Relaxed point defects in Zr4Al3 (P6/mmm)

Each is one defect in a periodic cell, named by the atoms that it adds and removes. Nearby atoms may have rearranged, and its site needn't be the most stable one. Unless it was free, the lattice is the bulk crystal's, which may come from another functional.

One Zr vacancy (Al24Zr31, net moment 0.4 μB), relaxed in r2SCAN:
55
Lattice="0 0 -10.7845 -5.441 -9.4241 0 -5.441 9.4241 0" pbc="T T T"
Al -4.066 -7.042 -10.765
Al -1.375 -2.382 -10.765
Al -8.131 0 -10.765
Al -2.751 0 -10.765
Al -1.375 2.382 -10.765
Al -4.066 7.042 -10.765
Zr -2.721 -4.712 -9.394
Zr -5.441 0 -9.394
Zr -2.721 4.712 -9.394
Zr -5.441 -6.255 -8.101
Zr -5.441 -3.141 -8.094
Zr -8.137 -1.585 -8.101
Zr -2.745 -1.585 -8.101
Zr -8.137 1.585 -8.101
Zr -2.745 1.585 -8.101
Zr -5.441 3.141 -8.094
Zr -5.441 6.255 -8.101
Zr 0 0 -7.109
Zr -2.721 -4.712 -6.78
Zr -5.441 0 -6.78
Zr -2.721 4.712 -6.78
Al -4.094 -7.091 -5.413
Al -5.441 -4.721 -5.39
Al -6.809 -2.352 -5.39
Al -4.073 -2.352 -5.39
Al -1.347 -2.333 -5.413
Al -8.188 0 -5.413
Al -2.694 0 -5.413
Al -1.347 2.333 -5.413
Al -6.809 2.352 -5.39
Al -4.073 2.352 -5.39
Al -5.441 4.721 -5.39
Al -4.094 7.091 -5.413
Zr -2.721 -4.712 -3.993
Zr -5.441 0 -3.993
Zr 0 0 -3.999
Zr -2.721 4.712 -3.993
Zr -5.441 -6.319 -2.669
Zr -5.441 -3.141 -2.704
Zr -8.193 -1.553 -2.669
Zr -2.69 -1.553 -2.669
Zr -8.193 1.553 -2.669
Zr -2.69 1.553 -2.669
Zr -5.441 3.141 -2.704
Zr -5.441 6.319 -2.669
Zr -2.721 -4.712 -1.422
Zr -5.441 0 -1.422
Zr -2.721 4.712 -1.422
Zr 0 0 -1.033
Al -5.441 -4.707 -0.009
Al -6.797 -2.358 -0.009
Al -4.085 -2.358 -0.009
Al -6.797 2.358 -0.009
Al -4.085 2.358 -0.009
Al -5.441 4.707 -0.009

One Al vacancy (Al23Zr32), relaxed in r2SCAN:
55
Lattice="0 0 -10.7845 -5.441 -9.4241 0 -5.441 9.4241 0" pbc="T T T"
Zr -8.162 -4.69 -9.389
Zr -5.388 0 -9.389
Zr -0.053 0 -9.389
Zr -8.162 4.69 -9.389
Zr -5.433 -6.292 -8.093
Zr -5.449 -3.133 -8.093
Zr -8.162 -1.589 -8.079
Zr -2.721 -1.568 -8.091
Zr -8.162 1.589 -8.079
Zr -2.721 1.568 -8.091
Zr -5.449 3.133 -8.093
Zr -5.433 6.292 -8.093
Zr -8.162 -4.699 -6.796
Zr -5.435 0 -6.8
Zr -0.006 0 -6.8
Zr -8.162 4.699 -6.796
Al -5.441 -4.712 -5.392
Al -9.523 -2.351 -5.392
Al -6.8 -2.351 -5.392
Al -4.08 -2.356 -5.392
Al -1.361 -2.356 -5.392
Al -8.162 0 -5.392
Al -2.721 0 -5.392
Al -9.523 2.351 -5.392
Al -6.8 2.351 -5.392
Al -4.08 2.356 -5.392
Al -1.361 2.356 -5.392
Al -5.441 4.712 -5.392
Zr -8.162 -4.699 -3.988
Zr -5.435 0 -3.984
Zr -0.006 0 -3.984
Zr -8.162 4.699 -3.988
Zr -5.433 -6.292 -2.692
Zr -5.449 -3.133 -2.692
Zr -8.162 -1.589 -2.706
Zr -2.721 -1.568 -2.693
Zr -8.162 1.589 -2.706
Zr -2.721 1.568 -2.693
Zr -5.449 3.133 -2.692
Zr -5.433 6.292 -2.692
Zr -8.162 -4.69 -1.396
Zr -5.388 0 -1.396
Zr -0.053 0 -1.396
Zr -8.162 4.69 -1.396
Al -6.807 -7.051 0
Al -5.441 -4.712 0
Al -4.075 -2.373 0
Al -9.514 -2.307 0
Al -6.809 -2.307 0
Al -2.721 0 0
Al -9.514 2.307 0
Al -6.809 2.307 0
Al -4.075 2.373 0
Al -5.441 4.712 0
Al -6.807 7.051 0
